Relaxed structures from a DFT study of an ordered monolayer of the sulfonic acid C18H38O3S (R-SO3H → RSO3* + ½ H2, R = octadecyl) on bare Cu(111)

They can include metastable forms, forms that only their symmetry keeps from distorting, and reference structures, such as a clean host or a free molecule. Many lattices were held, and may come from another functional. Learned potentials proposed many of the starting structures, and made any amorphous part.

A slab (36 C, 28 Cu, 74 H, 6 O and 2 S atoms), relaxed in rev-vdW-DF2 with the first 14 atoms held:
146
Lattice="-6.2938 6.5407 0 -3.7763 -2.1802 0 0 0 54" pbc="T T F"
Cu -3.776 -0.727 1
Cu -1.259 -0.727 1
Cu -5.035 1.453 1
Cu -2.518 1.453 1
Cu -8.811 3.634 1
Cu -6.294 3.634 1
Cu -3.776 3.634 1
Cu -2.518 -1.453 3.055
Cu -6.294 0.727 3.055
Cu -3.776 0.727 3.055
Cu -1.259 0.727 3.055
Cu -7.553 2.907 3.055
Cu -5.035 2.907 3.055
Cu -6.294 5.087 3.055
Cu -6.289 6.533 5.14
Cu -5.041 0.007 5.15
Cu -2.527 0.002 5.153
Cu -6.272 2.186 5.157
Cu -3.766 2.172 5.155
Cu -7.555 4.335 5.17
Cu -5.049 4.37 5.161
Cu -3.775 -0.743 7.187
Cu -5.02 1.489 7.247
Cu -2.521 1.463 7.249
Cu -3.761 3.65 7.152
Cu -7.575 5.797 7.159
Cu -8.828 3.64 7.298
Cu -6.296 3.632 7.255
O -1.311 1.271 8.986
O -4.53 1.453 9.245
O -6.3 3.603 9.236
O -9.24 3.718 9.292
S -4.597 0.145 9.969
S -5.683 4.656 10.104
O -3.349 -0.234 10.593
H -2.97 2.813 10.75
O -4.49 4.208 10.801
H -7.77 5.45 10.806
C -5.823 0.291 11.24
C -6.926 4.99 11.339
H -2.191 1.441 11.602
H -7.235 3.976 11.65
H -5.187 2.245 11.915
H -3.633 -1.89 12.168
C -5.364 1.244 12.341
C -6.434 5.826 12.518
H -4.401 0.894 12.756
H -5.526 5.364 12.947
H -7.369 1.651 13.033
H -2.157 -0.23 13.158
C -6.403 1.33 13.462
C -1.218 -0.607 13.606
H -2.795 2.504 13.891
H -7.747 4.923 13.993
H -5.802 3.295 14.137
H -4.369 -0.864 14.377
C -5.988 2.294 14.572
C -0.812 0.303 14.767
H -5.02 1.97 15.004
H -7.992 2.739 15.25
H -9.932 4.3 15.206
H -2.829 0.739 15.423
C -7.028 2.409 15.685
C -1.872 0.403 15.868
H -7.222 1.406 16.113
H -2.071 -0.606 16.279
H -6.431 4.37 16.378
H -5.065 0.177 16.591
C -6.626 3.367 16.805
C -1.488 1.35 17.006
H -5.663 3.036 17.243
H -4.307 -1.164 17.454
H -8.636 3.809 17.473
H -3.507 1.786 17.656
C -7.673 3.48 17.912
C -2.549 1.456 18.104
H -7.867 2.477 18.338
H -2.746 0.451 18.524
H -7.081 5.442 18.61
H -5.745 1.238 18.812
C -7.278 4.438 19.035
C -5.942 0.233 19.234
H -6.317 4.107 19.478
H -2.998 -1.662 19.693
H -4.984 -0.096 19.683
H -4.184 2.853 19.885
C -8.331 4.55 20.137
C -3.225 2.525 20.333
H -8.526 3.547 20.562
H -1.449 -0.028 20.835
H -3.422 1.522 20.758
H -6.419 2.309 21.032
C -7.941 5.509 21.261
C -6.616 1.306 21.458
H -6.982 5.179 21.707
H -3.664 -0.592 21.91
H -5.656 0.978 21.906
H -4.856 3.929 22.111
C -2.704 -0.917 22.358
C -3.896 3.601 22.558
H -9.193 4.621 22.786
H -4.093 2.599 22.985
H -2.12 1.048 23.052
H -7.086 3.385 23.255
C -2.319 0.046 23.48
C -7.284 2.383 23.682
H -1.36 -0.281 23.93
H -4.336 0.491 24.125
H -6.325 2.055 24.129
H -5.523 5.011 24.335
C -3.378 0.162 24.575
C -4.564 4.68 24.781
H -3.578 -0.841 25.001
H -4.763 3.678 25.207
H -2.79 2.123 25.278
H -7.748 4.461 25.482
C -2.993 1.12 25.701
C -7.95 3.459 25.906
H -2.037 0.787 26.152
H -5.008 1.575 26.346
H -6.994 3.126 26.355
H -6.187 6.1 26.556
C -4.054 1.234 26.795
C -9.009 3.576 27.003
H -4.263 0.228 27.208
H -5.443 4.752 27.418
H -3.455 3.183 27.524
H -2.105 -1.016 27.729
C -3.665 2.176 27.934
C -8.616 4.52 28.14
H -2.713 1.832 28.383
H -5.673 2.649 28.574
H -7.668 4.171 28.594
H -4.329 -1.536 28.775
C -4.73 2.284 29.025
C -3.389 -1.904 29.229
H -4.956 1.274 29.413
H -6.139 5.809 29.619
H -4.112 4.219 29.83
H -2.76 0.029 30.031
C -4.329 3.197 30.183
C -2.987 -0.99 30.386
H -3.422 2.823 30.688
H -5.129 3.265 30.938
H -8.379 5.17 30.896
H -3.789 -0.914 31.137

A slab (36 C, 28 Cu, 74 H, 6 O and 2 S atoms), relaxed in rev-vdW-DF2 with the first 14 atoms held:
146
Lattice="-6.2938 6.5407 0 -3.7763 -2.1802 0 0 0 54" pbc="T T F"
Cu -3.776 -0.727 1
Cu -1.259 -0.727 1
Cu -5.035 1.453 1
Cu -2.518 1.453 1
Cu -8.811 3.634 1
Cu -6.294 3.634 1
Cu -3.776 3.634 1
Cu -2.518 -1.453 3.055
Cu -6.294 0.727 3.055
Cu -3.776 0.727 3.055
Cu -1.259 0.727 3.055
Cu -7.553 2.907 3.055
Cu -5.035 2.907 3.055
Cu -6.294 5.087 3.055
Cu -5.018 -0.021 5.13
Cu -6.304 2.194 5.123
Cu -3.763 2.183 5.107
Cu -2.507 -0.004 5.158
Cu -7.557 4.355 5.215
Cu -5.042 4.359 5.188
Cu -6.295 6.53 5.185
Cu -5 1.447 7.089
Cu -3.767 -0.685 7.24
Cu -2.484 1.492 7.214
Cu -3.799 3.617 7.171
Cu -1.268 -0.701 7.275
Cu -8.842 3.609 7.268
Cu -6.316 3.588 7.294
O -3.06 2.856 8.959
O -2.514 -0.446 9.124
O -6.063 2.981 9.278
O -9.208 3.686 9.261
S -6.176 1.647 9.926
S -8.823 4.896 10.057
O -4.921 1.135 10.433
H -4.706 -1.062 10.752
O -7.591 4.735 10.791
H -4.448 4.4 10.895
C -3.802 -1.402 11.277
C -7.312 1.757 11.302
H -3.761 2.885 11.54
H -6.499 6.303 11.658
H -3.183 0.553 11.962
H -6.336 3.493 12.129
C -3.358 -0.451 12.38
C -6.718 2.526 12.481
H -2.402 -0.805 12.805
H -5.867 1.965 12.902
H -5.382 -0.086 13.052
H -8.681 3.193 13.096
C -4.409 -0.377 13.487
C -7.772 2.77 13.565
H -0.786 0.794 13.919
H -4.305 3.986 14.012
H -3.856 1.602 14.151
H -7.039 4.697 14.208
C -4.022 0.6 14.594
C -7.294 3.72 14.664
H -3.046 0.299 15.023
H -6.354 3.339 15.105
H -6.031 1.013 15.284
H -9.276 4.281 15.327
C -5.056 0.709 15.712
C -8.326 3.928 15.772
H -5.225 -0.29 16.158
H -8.56 2.952 16.24
H -1.368 -0.646 16.389
H -4.458 2.686 16.352
C -4.651 1.694 16.807
C -7.88 4.913 16.853
H -3.685 1.377 17.246
H -6.922 4.57 17.291
H -3.573 -1.105 17.53
H -6.654 2.162 17.478
C -5.689 1.843 17.917
C -2.615 -1.444 17.968
H -5.883 0.852 18.374
H -9.124 4.114 18.431
H -5.073 3.819 18.543
H -1.964 0.524 18.592
C -5.272 2.832 19.004
C -2.178 -0.46 19.053
H -4.309 2.509 19.445
H -7.514 5.743 19.493
H -4.17 0.052 19.725
H -7.27 3.32 19.676
C -6.308 2.993 20.115
C -3.212 -0.283 20.165
H -3.425 -1.269 20.625
H -6.51 2.006 20.574
H -5.679 4.967 20.742
H -2.572 1.686 20.795
C -5.884 3.98 21.202
C -2.782 0.7 21.253
H -4.923 3.651 21.641
H -1.823 0.366 21.694
H -4.778 1.2 21.923
H -7.88 4.475 21.874
C -6.919 4.145 22.313
C -3.819 0.868 22.364
H -4.028 -0.12 22.82
H -7.124 3.157 22.771
H -6.289 6.116 22.946
H -3.191 2.839 23.002
C -6.493 5.128 23.403
C -3.396 1.849 23.456
H -5.531 4.797 23.84
H -2.435 1.518 23.895
H -2.194 -0.919 24.078
H -5.393 2.339 24.129
C -7.527 5.288 24.515
C -4.433 2.006 24.567
H -4.639 1.014 25.017
H -7.734 4.297 24.966
H -4.386 -1.465 25.164
H -7.585 1.793 25.22
C -0.808 -0.278 25.611
C -4.011 2.98 25.667
H -6.137 5.932 26.042
H -3.049 2.647 26.102
H -2.803 0.196 26.301
H -6.008 3.463 26.345
C -1.838 -0.135 26.73
C -5.047 3.126 26.78
H -2.035 -1.132 27.172
H -5.252 2.13 27.219
H -5.011 -0.347 27.4
H -8.208 2.909 27.454
C -1.416 0.831 27.837
C -4.626 4.089 27.89
H -4.221 -1.673 28.256
H -3.661 3.757 28.318
H -3.411 1.27 28.536
H -6.622 4.549 28.573
C -2.443 0.947 28.962
C -5.661 4.215 29.007
H -2.624 -0.057 29.39
H -5.857 3.213 29.433
H -5.622 0.74 29.685
H -8.825 4.002 29.736
C -2.028 1.905 30.078
C -5.245 5.169 30.127
H -4.874 -0.61 30.566
H -8.098 2.643 30.621
H -2.807 1.982 30.854
H -6.028 5.252 30.897

A slab (36 C, 28 Cu, 74 H, 6 O and 2 S atoms), relaxed in rev-vdW-DF2 with the first 14 atoms held:
146
Lattice="-6.2938 6.5407 0 -3.7763 -2.1802 0 0 0 54" pbc="T T F"
Cu -3.776 -0.727 1
Cu -1.259 -0.727 1
Cu -5.035 1.453 1
Cu -2.518 1.453 1
Cu -8.811 3.634 1
Cu -6.294 3.634 1
Cu -3.776 3.634 1
Cu -2.518 -1.453 3.055
Cu -6.294 0.727 3.055
Cu -3.776 0.727 3.055
Cu -1.259 0.727 3.055
Cu -7.553 2.907 3.055
Cu -5.035 2.907 3.055
Cu -6.294 5.087 3.055
Cu -2.511 0 5.143
Cu -5.019 4.374 5.144
Cu -5.047 0.012 5.153
Cu -6.269 2.185 5.151
Cu -3.773 2.156 5.182
Cu -7.548 4.351 5.154
Cu -6.299 6.519 5.16
Cu -3.796 -0.733 7.142
Cu -1.274 -0.725 7.235
Cu -6.243 3.628 7.181
Cu -3.737 3.645 7.16
Cu -2.52 1.438 7.256
Cu -5.016 1.458 7.314
Cu -8.806 3.643 7.264
O -5.962 4.114 9.113
O -8.305 4.784 9.078
O -2.119 1.228 9.216
O -5.251 1.413 9.349
S -7.204 4.199 9.95
S -5.36 0.13 10.11
O -7.588 2.95 10.565
O -4.126 -0.266 10.763
H -0.389 -0.205 10.766
H -3.702 2.921 10.912
C -6.808 5.352 11.243
C -2.796 2.535 11.401
H -5.814 5.01 11.575
H -2.992 1.511 11.755
H -2.515 -0.864 11.981
H -5.773 2.244 12.08
C -7.831 5.364 12.373
C -6.059 1.271 12.51
H -7.951 4.343 12.777
H -5.151 0.83 12.959
H -0.866 0.763 13.06
H -4.258 4.073 13.129
C -1.101 -0.227 13.492
C -7.117 1.485 13.595
H -6.451 5.949 13.945
H -3.624 2.69 14.034
H -3.102 0.295 14.117
H -6.372 3.405 14.262
C -2.163 -0.071 14.58
C -6.65 2.429 14.705
H -2.407 -1.062 15.008
H -5.721 2.03 15.159
H -5.262 -0.315 15.265
H -8.627 3.03 15.342
C -1.747 0.881 15.699
C -7.694 2.645 15.8
H -0.817 0.506 16.17
H -4.186 3.85 16.249
H -3.744 1.45 16.305
H -6.978 4.582 16.452
C -2.815 1.072 16.776
C -7.243 3.605 16.901
H -3.078 0.09 17.213
H -6.309 3.223 17.359
H -5.901 0.829 17.451
H -9.226 4.191 17.533
C -2.389 2.028 17.89
C -8.291 3.815 17.993
H -5.235 -0.53 18.358
H -8.552 2.838 18.444
H -4.382 2.603 18.503
H -7.591 5.757 18.646
C -3.451 2.225 18.97
C -7.849 4.779 19.095
H -3.715 1.245 19.411
H -6.533 1.983 19.639
H -6.914 4.404 19.555
H -3.543 -1.185 19.724
C -6.796 1.002 20.08
C -8.901 4.982 20.185
H -5.864 0.625 20.546
H -9.159 4.003 20.633
H -5.011 3.757 20.699
H -1.914 0.384 20.842
C -4.078 3.382 21.164
C -2.172 -0.595 21.289
H -4.338 2.402 21.609
H -7.164 3.143 21.827
H -7.531 5.572 21.752
H -4.162 -0.02 21.913
C -7.423 2.162 22.271
C -3.227 -0.395 22.377
H -6.489 1.789 22.736
H -3.487 -1.374 22.822
H -5.637 4.916 22.893
H -2.538 1.548 23.04
C -4.703 4.541 23.357
C -2.794 0.567 23.484
H -4.962 3.561 23.801
H -1.859 0.193 23.946
H -7.789 4.302 24.021
H -4.785 1.136 24.11
C -8.046 3.32 24.464
C -3.85 0.762 24.572
H -7.11 2.946 24.924
H -4.108 -0.219 25.014
H -6.259 6.069 25.097
H -3.158 2.702 25.242
C -9.098 3.515 25.555
C -3.418 1.72 25.682
H -5.576 4.714 25.999
H -2.485 1.343 26.146
H -2.114 -1.084 26.218
H -5.406 2.301 26.305
C -8.659 4.474 26.661
C -4.477 1.913 26.767
H -7.719 4.101 27.113
H -4.745 0.929 27.197
H -4.349 -1.497 27.311
H -3.768 3.838 27.463
C -3.41 -1.876 27.76
C -4.044 2.855 27.891
H -6.181 5.862 28.2
H -2.721 0.06 28.424
H -3.121 2.462 28.362
H -6.028 3.455 28.49
C -2.96 -0.923 28.868
C -5.114 3.049 28.965
H -8.306 5.246 29.303
H -5.401 2.063 29.373
H -4.95 -0.369 29.576
H -8.18 2.786 29.735
C -3.995 -0.748 29.979
C -4.681 3.966 30.107
H -4.206 -1.706 30.481
H -3.804 3.556 30.635
H -3.649 -0.034 30.744
H -5.487 4.094 30.847

A slab (18 C, 16 Cu, 37 H, 3 O and 1 S atoms), relaxed in rev-vdW-DF2 with the first 8 atoms held:
75
Lattice="5.035 0 0 2.5175 4.3604 0 0 0 54" pbc="T T F"
Cu 2.518 1.453 1
Cu 5.035 1.453 1
Cu 3.776 3.634 1
Cu 6.294 3.634 1
Cu 1.259 0.727 3.055
Cu 3.776 0.727 3.055
Cu 2.518 2.907 3.055
Cu 5.035 2.907 3.055
Cu 2.525 0.01 5.14
Cu 3.771 2.168 5.129
Cu 2.519 4.354 5.113
Cu 6.293 2.183 5.158
Cu 3.804 3.608 7.14
Cu 5.041 1.437 7.171
Cu 2.482 1.466 7.24
Cu 6.292 3.635 7.221
O 4.618 0.377 9.012
O 2.439 1.459 9.339
S 3.817 1.324 9.883
O 4.507 2.592 10.077
H 5.646 3.927 11.241
H 3.136 4.028 11.396
C 3.669 0.501 11.456
C 5.03 0.249 12.096
H 3.026 1.16 12.065
H 5.549 1.212 12.262
H 1.802 2.923 13.254
H 4.318 2.933 13.381
C 2.365 3.862 13.423
H 4.266 0.097 14.125
C 3.704 3.533 14.08
H 1.754 0.11 14.248
H 2.979 1.855 15.237
H 5.499 1.835 15.373
C 3.555 2.787 15.405
C 4.887 2.443 16.068
H 2.943 3.393 16.101
H 5.464 3.374 16.238
H 4.15 0.767 17.222
H 1.634 0.74 17.368
C 4.728 1.697 17.392
C 1.021 1.35 18.061
H 4.115 2.305 18.086
H 1.599 2.279 18.231
H 2.797 4.036 19.215
C 0.858 0.606 19.385
H 5.316 4.008 19.365
C 2.186 0.259 20.055
H 5.28 1.216 20.077
H 2.764 1.189 20.224
H 3.962 2.949 21.215
H 6.48 2.918 21.364
C 4.541 3.879 21.382
H 1.411 0.131 22.072
C 5.868 3.533 22.053
H 3.931 0.103 22.218
H 5.121 1.869 23.218
H 2.605 1.829 23.374
C 5.703 2.798 23.382
C 1.993 2.45 24.058
H 5.092 3.414 24.069
H 2.576 3.378 24.221
H 1.237 0.793 25.226
H 3.752 0.747 25.408
C 1.818 1.722 25.39
C 3.137 1.377 26.08
H 6.237 2.343 26.067
H 3.722 2.305 26.236
H 4.89 4.096 27.259
C 2.953 0.664 27.42
H 2.388 4.051 27.47
C 4.275 0.331 28.109
H 2.335 1.295 28.085
H 4.85 1.247 28.324
H 6.634 4.164 29.062

A slab (18 C, 16 Cu, 37 H, 3 O and 1 S atoms), relaxed in rev-vdW-DF2 with the first 8 atoms held:
75
Lattice="-2.5175 4.3604 0 -3.7763 -2.1802 0 0 0 54" pbc="T T F"
Cu -3.776 -0.727 1
Cu -1.259 -0.727 1
Cu -5.035 1.453 1
Cu -2.518 1.453 1
Cu -2.517 -1.454 3.055
Cu -3.776 0.727 3.055
Cu -1.259 0.727 3.055
Cu -2.517 2.907 3.055
Cu -2.495 0.02 5.135
Cu -6.265 2.179 5.133
Cu -5.028 0.017 5.167
Cu -3.753 2.173 5.15
Cu -3.745 -0.721 7.154
Cu -3.748 3.644 7.156
Cu -2.466 1.438 7.284
Cu -5.013 1.458 7.251
O -4.823 2.161 9.137
O -2.436 1.619 9.305
S -3.695 1.813 10.098
H -3.01 4.028 10.468
O -3.985 0.684 10.958
H -2.111 -0.694 11.115
C -3.585 3.312 11.078
H -1.957 2.836 12.43
C -3.013 3.14 12.482
H -3.96 -1.261 12.631
H -3.565 2.343 13.012
C -0.638 0.109 13.232
H -1.713 0.365 13.307
C -3.795 -2.061 14.63
H -5.227 2.097 14.56
H -3.657 0.093 14.686
H -2.961 3.657 15.238
C -4.027 -0.724 15.337
H -1.341 1.625 15.436
H -2.278 -0.741 16.617
C -3.372 -0.599 16.712
H -3.326 1.562 16.695
H -3.727 -1.416 17.37
C -3.657 0.75 17.373
H -4.752 0.879 17.481
H -1.893 0.821 18.629
C -2.989 0.935 18.736
H -2.986 3.097 18.686
H -3.311 0.123 19.418
C -3.299 2.288 19.376
H -4.395 2.398 19.487
H -1.532 2.394 20.623
H -3.905 -1.882 20.675
C -2.629 2.497 20.733
H -2.937 1.687 21.424
C -2.951 3.849 21.367
H -1.531 -0.411 21.48
H -4.959 1.789 22.611
H -3.565 -0.313 22.669
C -6.056 1.885 22.723
C -3.868 -1.125 23.358
H -2.582 3.253 23.414
H -1.189 1.15 23.469
H -2.103 -1.002 24.606
C -3.201 -0.912 24.717
H -3.225 1.251 24.679
H -3.501 -1.728 25.402
C -3.538 0.433 25.358
H -4.637 0.528 25.452
H -1.792 0.552 26.635
C -2.892 0.64 26.728
H -2.917 2.799 26.69
H -3.203 -0.179 27.407
C -3.238 1.985 27.366
H -4.337 2.078 27.447
H -1.506 2.103 28.687
C -2.605 2.178 28.743
H -2.852 3.162 29.171
H -2.954 1.407 29.45

A slab (18 C, 16 Cu, 37 H, 3 O and 1 S atoms), relaxed in rev-vdW-DF2 with the first 8 atoms held:
75
Lattice="-2.5175 4.3604 0 -3.7763 -2.1802 0 0 0 54" pbc="T T F"
Cu -3.776 -0.727 1
Cu -1.259 -0.727 1
Cu -5.035 1.453 1
Cu -2.518 1.453 1
Cu -2.517 -1.454 3.055
Cu -3.776 0.727 3.055
Cu -1.259 0.727 3.055
Cu -2.517 2.907 3.055
Cu -5.023 0.019 5.14
Cu -2.481 0.021 5.146
Cu -6.27 2.181 5.137
Cu -3.749 2.194 5.17
Cu -3.749 -0.71 7.132
Cu -1.246 -0.69 7.238
Cu -4.991 1.475 7.207
Cu -2.479 1.446 7.257
O -5.029 1.478 9.268
O -2.427 1.532 9.437
O -3.684 3.678 9.36
S -2.458 2.966 9.765
H -3.171 -1.328 11.381
C -2.344 3.099 11.542
H -5.123 0.514 11.778
H -1.042 0.474 11.913
C -3.761 -2.003 12.03
H -3.108 2.423 11.962
H -3.098 0.289 13.411
C -3.31 -1.862 13.487
H -4.75 2.257 13.559
C -3.549 -0.473 14.078
H -4.636 -0.263 14.094
H -2.568 3.925 14.114
H -2.876 1.85 15.442
H -1.887 -0.481 15.465
C -2.98 -0.31 15.489
H -3.394 -1.103 16.144
C -3.264 1.056 16.111
H -4.358 1.214 16.166
H -1.557 1.095 17.443
C -2.653 1.232 17.503
H -2.611 3.394 17.459
C -2.961 2.588 18.135
H -3.022 0.426 18.168
H -4.058 2.716 18.214
H -5.005 0.486 19.431
H -3.578 -1.597 19.471
C -2.326 2.78 19.513
C -2.65 4.131 20.149
H -1.231 -0.118 20.237
H -2.664 1.968 20.188
H -4.685 2.043 21.434
H -3.276 -0.047 21.479
C -5.783 2.15 21.522
C -3.595 -0.861 22.16
H -2.335 3.517 22.2
H -0.917 1.422 22.255
H -1.845 -0.759 23.431
C -2.944 -0.66 23.528
H -2.959 1.505 23.5
H -3.26 -1.477 24.206
C -3.276 0.684 24.174
H -4.375 0.784 24.271
H -1.528 0.772 25.448
C -2.626 0.874 25.544
H -2.618 3.039 25.545
H -2.946 0.052 26.213
C -2.956 2.212 26.202
H -4.055 2.322 26.281
H -5.008 0.084 27.503
H -3.566 -1.982 27.615
C -2.327 2.378 27.586
H -2.67 1.554 28.24
C -2.654 3.719 28.24
H -1.223 -0.52 28.376
H -5.953 1.637 29.227

A slab (18 C, 20 Cu, 37 H, 3 O and 1 S atoms), relaxed in rev-vdW-DF2 with the first 10 atoms held:
79
Lattice="-5.035 4.3604 0 -3.7763 -2.1802 0 0 0 54" pbc="T T F"
Cu -3.776 -0.727 1
Cu -1.259 -0.727 1
Cu -7.552 1.453 1
Cu -5.035 1.453 1
Cu -2.518 1.453 1
Cu -2.518 -1.453 3.055
Cu -6.294 0.727 3.055
Cu -3.776 0.727 3.055
Cu -1.259 0.727 3.055
Cu -5.035 2.907 3.055
Cu -5.025 -0.034 5.139
Cu -6.295 2.166 5.13
Cu -3.776 2.155 5.116
Cu -2.52 -0.047 5.17
Cu -5.057 4.342 5.186
Cu -7.533 1.394 7.175
Cu -5.024 1.42 7.179
Cu -2.529 1.439 7.18
Cu -3.798 -0.748 7.293
Cu -6.283 3.586 7.277
O -6.406 3.158 9.24
O -3.749 -0.577 9.3
S -2.519 -0.784 10.135
H -4.356 3.513 10.477
O -2.218 0.351 10.98
C -7.832 2.142 11.163
H -5.766 1.529 11.296
H -3.669 -1.955 11.784
C -6.597 1.776 11.981
H -3.485 1.923 12.27
H -6.278 2.642 12.589
H -4.818 -0.079 12.868
C -6.872 0.571 12.885
C -5.617 0.093 13.614
H -3.884 3.006 13.619
H -2.401 0.197 13.725
H -5.243 0.892 14.283
H -3.757 -1.773 14.449
C -2.063 0.992 14.415
H -2.89 1.14 15.137
C -0.817 0.523 15.165
H -6.352 2.778 15.213
H -4.269 -0.869 15.872
C -6.055 3.573 15.925
H -3.967 3.009 16.014
H -1.875 -0.679 16.621
C -4.823 3.12 16.707
H -5.333 1.018 16.759
H -4.527 3.916 17.418
H -2.948 1.233 17.544
C -5.031 1.812 17.469
C -3.796 1.354 18.245
H -5.882 1.926 18.168
H -4.325 -0.743 18.311
H -3.488 2.151 18.95
C -4.008 0.051 19.015
H -1.927 -0.54 19.07
H -4.85 0.175 19.723
C -2.768 -0.414 19.778
H -8.323 1.847 19.846
H -2.449 0.381 20.48
C -2.981 -1.716 20.55
H -5.93 2.075 20.633
H -3.832 -1.593 21.248
C -6.784 2.185 21.33
H -3.505 2.261 21.367
H -6.485 2.976 22.044
C -6.996 0.874 22.086
H -4.907 0.317 22.201
H -4.082 3.16 22.77
C -5.774 0.419 22.883
H -2.518 0.505 22.895
H -5.494 1.207 23.608
C -2.218 1.28 23.624
H -3.901 -1.513 23.74
H -3.075 1.391 24.311
C -0.995 0.8 24.404
H -1.188 -0.165 24.9
H -4.484 -0.654 25.182

A slab (18 C, 20 Cu, 37 H, 3 O and 1 S atoms), relaxed in rev-vdW-DF2 with the first 10 atoms held:
79
Lattice="-5.035 4.3604 0 -3.7763 -2.1802 0 0 0 54" pbc="T T F"
Cu -3.776 -0.727 1
Cu -1.259 -0.727 1
Cu -7.552 1.453 1
Cu -5.035 1.453 1
Cu -2.518 1.453 1
Cu -2.518 -1.453 3.055
Cu -6.294 0.727 3.055
Cu -3.776 0.727 3.055
Cu -1.259 0.727 3.055
Cu -5.035 2.907 3.055
Cu -5.043 -0.021 5.138
Cu -2.521 -0.019 5.127
Cu -5.023 4.323 5.138
Cu -6.298 2.138 5.153
Cu -3.781 2.16 5.185
Cu -3.776 -0.771 7.179
Cu -5.029 1.397 7.215
Cu -2.503 1.375 7.243
Cu -6.309 3.61 7.17
Cu -7.583 1.436 7.285
O -5.043 1.419 9.213
O -7.473 1.518 9.347
S -6.242 0.876 9.902
O -2.462 1.597 9.937
H -2.237 -1.079 11.168
H -5.526 3.53 11.212
C -6.149 1.482 11.581
C -6.353 2.99 11.706
H -5.168 1.144 11.957
H -6.934 0.925 12.122
H -2.611 0.781 12.756
H -4.681 -1.061 13.058
C -6.478 3.381 13.181
C -1.757 0.499 13.401
H -7.286 2.778 13.641
H -5.554 3.11 13.732
H -3.282 2.559 14.426
H -5.381 0.749 14.845
C -2.087 0.814 14.861
C -6.235 0.094 15.111
H -2.927 0.168 15.185
H -1.231 0.535 15.507
H -7.842 2.124 16.045
C -6.673 0.377 16.547
H -6.195 2.49 16.567
C -7.063 1.835 16.78
H -3.756 1.904 16.799
H -5.864 0.093 17.248
H -3.692 -0.493 17.652
H -2.058 -0.136 18.218
C -7.581 2.115 18.189
C -2.936 -0.785 18.408
H -4.679 3.647 18.394
H -6.813 1.824 18.932
H -4.624 1.254 19.264
C -3.485 -0.504 19.805
H -2.992 1.603 19.842
H -4.366 -1.151 19.99
C -3.874 0.956 20.023
H -2.734 -0.8 20.563
H -5.57 2.995 20.906
C -4.427 1.231 21.42
H -3.93 3.337 21.462
H -5.31 0.585 21.599
C -4.81 2.691 21.652
H -3.677 0.926 22.176
H -1.467 0.361 22.585
H -3.591 -1.476 23.103
C -5.342 2.957 23.06
H -6.222 2.311 23.248
C -0.687 0.054 23.31
H -4.58 2.649 23.802
H -6.142 -0.095 24.266
C -1.186 0.311 24.732
H -4.497 0.261 24.827
H -2.049 -0.35 24.938
C -5.357 -0.413 24.972
H -0.399 0.013 25.451
H -5.739 -0.255 25.993

A slab (18 C, 20 Cu, 37 H, 3 O and 1 S atoms), relaxed in rev-vdW-DF2 with the first 10 atoms held:
79
Lattice="-5.035 4.3604 0 -3.7763 -2.1802 0 0 0 54" pbc="T T F"
Cu -3.776 -0.727 1
Cu -1.259 -0.727 1
Cu -7.552 1.453 1
Cu -5.035 1.453 1
Cu -2.518 1.453 1
Cu -2.518 -1.453 3.055
Cu -6.294 0.727 3.055
Cu -3.776 0.727 3.055
Cu -1.259 0.727 3.055
Cu -5.035 2.907 3.055
Cu -5.04 -0.008 5.148
Cu -2.518 -0.027 5.124
Cu -5.032 4.328 5.132
Cu -6.293 2.144 5.182
Cu -3.796 2.161 5.16
Cu -3.782 -0.757 7.185
Cu -1.284 -0.731 7.211
Cu -7.569 1.433 7.22
Cu -2.514 1.399 7.178
Cu -5.035 1.387 7.312
O -7.6 1.485 9.199
O -4.848 1.458 9.367
S -4.79 2.83 9.97
O -6.068 3.499 10.158
H -5.812 -0.057 10.962
H -3.055 0.713 11.262
C -2.815 1.724 11.633
C -4.054 2.611 11.584
H -7.621 1.46 11.92
H -4.869 2.206 12.208
H -4.025 -1.014 12.623
H -1.284 -0.234 12.907
C -2.307 1.659 13.077
C -1.067 0.789 13.267
H -5.866 0.503 13.441
H -3.116 1.279 13.733
H -7.346 2.437 14.34
H -4.607 3.211 14.614
C -4.384 -1.434 14.726
C -8.183 2.062 14.963
H -4.181 -0.403 15.078
H -1.439 0.373 15.358
H -5.672 1.521 16.041
H -2.94 2.299 16.298
C -7.742 2.019 16.426
C -6.511 1.146 16.66
H -2.502 -1.311 16.78
H -4.803 3.828 17.049
H -4.004 0.585 17.73
H -5.051 -0.815 17.987
C -6.072 1.088 18.122
C -4.842 0.211 18.351
H -5.865 2.113 18.487
H -6.911 0.711 18.742
H -2.334 -0.363 19.427
H -3.39 -1.757 19.679
C -4.402 0.151 19.813
C -3.177 -0.733 20.044
H -4.188 1.176 20.176
H -5.242 -0.219 20.433
H -5.714 3.032 21.137
H -6.783 1.647 21.389
C -2.745 -0.796 21.508
C -6.564 2.671 21.75
H -2.526 0.228 21.871
H -3.592 -1.158 22.123
H -4.079 2.056 22.869
H -5.163 0.684 23.122
C -6.142 2.612 23.218
C -4.938 1.709 23.477
H -5.915 3.636 23.575
H -6.998 2.263 23.829
H -2.45 1.068 24.617
H -3.553 -0.297 24.897
C -4.526 1.656 24.949
C -3.328 0.74 25.199
H -4.292 2.68 25.297
H -5.387 1.317 25.555
H -3.04 0.725 26.262
